Relaxed surfaces of CuZn2GaTe4 (Pmn21)

Miller indices refer to the conventional cell with roughly a = 8.6 Å, b = 7.4 Å, c = 7.0 Å. A slab's termination, or an adsorbate's site, needn't be the most stable one. Unless it was free, the lattice is the bulk crystal's, which may come from another functional.

A (110) slab (4 Cu, 4 Ga, 16 Te and 8 Zn atoms), relaxed in r2SCAN:
32
Lattice="7.0555 0 0 0 11.3182 0 0 0 24.4879" pbc="T T F"
Te 2.609 10.617 7.02
Te 6.187 7.955 7.449
Cu 0.252 10.188 7.755
Zn 3.776 8.587 8.054
Te 2.648 3.291 8.358
Te 6.091 0.788 8.896
Ga 3.398 0.84 8.968
Zn 0.219 3.068 9.128
Ga 6.99 7.309 9.827
Te 2.58 7.228 9.915
Zn 3.451 4.768 10.377
Te 6.107 4.885 10.509
Te 2.592 11.274 11.331
Zn 6.992 11.307 11.277
Cu 3.472 8.864 11.687
Te 6.051 8.884 11.742
Te 2.523 4.037 12.746
Cu 6.999 4.057 12.801
Zn 3.464 1.614 13.211
Te 6.12 1.648 13.157
Te 2.58 8.036 13.979
Zn 6.978 8.153 14.111
Te 6.107 5.693 14.573
Ga 3.463 5.612 14.66
Zn 3.747 9.853 15.36
Ga 6.926 0.763 15.52
Te 2.563 0.815 15.592
Te 6.176 9.631 16.129
Zn 0.248 4.334 16.434
Cu 3.78 2.733 16.733
Te 2.659 4.966 17.039
Te 6.137 2.305 17.467

A (110) slab (4 Cu, 4 Ga, 16 Te and 8 Zn atoms), relaxed in r2SCAN:
32
Lattice="7.0555 0 0 0 11.3182 0 0 0 24.565" pbc="T T F"
Te 2.588 2.511 6.953
Te 6.143 11.191 7.509
Ga 0.244 2.105 7.848
Zn 3.736 0.558 8.139
Te 2.738 6.45 8.292
Cu 3.363 4.02 8.923
Te 5.995 4.017 9.025
Zn 0.362 6.221 9.068
Cu 7.007 10.599 9.888
Te 2.541 10.497 9.991
Zn 3.45 7.934 10.286
Te 6.143 8.145 10.326
Te 2.571 3.22 11.273
Zn 6.957 3.215 11.415
Te 6.11 0.754 11.828
Ga 3.449 0.789 11.884
Te 2.582 7.326 12.737
Ga 6.977 7.29 12.681
Zn 3.429 4.865 13.15
Te 6.099 4.86 13.292
Te 2.615 11.253 14.238
Zn 6.978 0.146 14.279
Te 6.068 8.902 14.574
Cu 3.479 8.799 14.677
Zn 3.89 1.858 15.497
Te 2.467 4.063 15.54
Cu 6.891 4.06 15.642
Te 6.265 1.63 16.273
Zn 0.208 7.522 16.426
Ga 3.771 5.975 16.717
Te 2.615 8.207 17.056
Te 6.115 5.569 17.612

A (010) slab (4 Cu, 4 Ga, 16 Te and 8 Zn atoms), relaxed in r2SCAN:
32
Lattice="7.0555 0 0 0 8.5618 0 0 0 26.5806" pbc="T T F"
Te 6.258 2.109 6.959
Te 6.258 6.453 6.959
Zn 3.875 2.115 7.787
Zn 3.875 6.447 7.787
Cu 6.909 0 8.312
Te 2.559 4.281 8.312
Ga 6.916 4.281 8.266
Te 2.498 0 8.434
Cu 3.495 4.281 10.725
Te 6.117 0 10.778
Te 6.073 4.281 10.786
Ga 3.472 0 10.914
Zn 7.004 2.142 12.033
Te 2.607 2.211 12.043
Te 2.607 6.351 12.043
Zn 7.004 6.42 12.033
Zn 3.476 2.139 14.548
Te 6.135 2.07 14.537
Zn 3.476 6.423 14.548
Te 6.135 6.492 14.537
Ga 7 4.281 15.667
Te 2.545 0 15.795
Te 2.589 4.281 15.802
Cu 7.022 0 15.856
Te 6.026 4.281 18.147
Ga 3.388 0 18.315
Te 6.087 0 18.268
Cu 3.381 4.281 18.268
Zn 0.347 2.166 18.793
Zn 0.347 6.396 18.793
Te 2.731 2.172 19.622
Te 2.731 6.389 19.622

A (100) slab (4 Cu, 4 Ga, 16 Te and 8 Zn atoms), relaxed in r2SCAN with the first 16 atoms held:
32
Lattice="7.0555 0 0 0 7.4025 0 0 0 29.294" pbc="T T F"
Te 6.183 4.958 11.411
Te 2.655 2.445 11.513
Zn 0.001 2.459 11.47
Zn 3.529 4.943 11.453
Cu 3.535 1.201 13.602
Te 6.112 1.208 13.602
Ga 7.05 6.143 13.602
Te 2.641 6.191 13.602
Te 2.655 2.445 15.692
Zn 0.001 2.459 15.734
Zn 3.529 4.943 15.751
Te 6.183 4.958 15.794
Te 6.169 1.211 17.883
Ga 3.523 1.259 17.883
Cu 0.007 6.202 17.883
Te 2.584 6.194 17.883
Te 6.261 5.164 6.924
Te 2.667 2.444 7.129
Zn 3.907 4.666 7.7
Zn 0.203 3.01 7.785
Cu 7.022 6.086 9.21
Te 6.193 1.183 9.313
Ga 3.539 1.282 9.316
Te 2.573 6.213 9.321
Te 6.156 4.896 19.937
Zn 7.048 2.384 20.097
Te 2.658 2.463 20.061
Zn 3.491 5.017 20.086
Cu 3.781 0.773 21.577
Ga 0.272 6.497 21.593
Te 6.151 1.235 22.292
Te 2.664 6.057 22.343

A (210) slab (6 Cu, 6 Ga, 24 Te and 12 Zn atoms), relaxed in r2SCAN:
48
Lattice="7.0555 0 0 0 17.1024 0 0 0 23.0181" pbc="T T F"
Te 2.741 5.315 6.927
Te 2.651 1.09 6.976
Te 2.686 9.657 7.016
Te 2.7 13.871 7.061
Zn 0.393 5.315 7.782
Ga 0.307 1.11 7.856
Cu 0.346 9.568 7.85
Zn 0.288 13.902 7.866
Cu 3.344 3.223 8.299
Zn 3.348 7.451 8.296
Te 5.988 3.215 8.411
Te 6.105 7.475 8.426
Ga 3.419 11.704 8.423
Te 6.12 11.697 8.395
Zn 3.33 16.079 8.381
Te 6.06 16.064 8.461
Te 2.572 3.206 10.775
Zn 6.961 3.218 10.943
Ga 6.99 7.439 10.91
Te 2.577 7.5 10.866
Te 2.608 11.716 10.942
Zn 7.009 11.727 10.903
Te 2.516 16.068 10.888
Cu 6.991 16.085 10.903
Ga 3.462 1.112 12.109
Zn 3.433 5.334 12.076
Cu 3.463 9.569 12.115
Te 6.044 9.586 12.13
Zn 3.481 13.926 12.115
Te 6.135 13.937 12.076
Te 6.105 1.051 12.152
Te 6.099 5.345 12.243
Te 2.578 1.077 14.592
Te 2.46 5.336 14.607
Te 2.533 9.589 14.558
Zn 6.857 9.574 14.637
Te 2.593 13.957 14.623
Ga 6.947 13.95 14.595
Zn 6.876 1.1 14.722
Cu 6.872 5.328 14.719
Zn 3.921 3.236 15.236
Ga 3.835 7.441 15.162
Zn 3.816 11.752 15.152
Cu 3.873 16.086 15.168
Te 6.179 7.461 16.042
Te 6.227 11.783 15.957
Te 6.213 15.997 16.002
Te 6.269 3.237 16.091
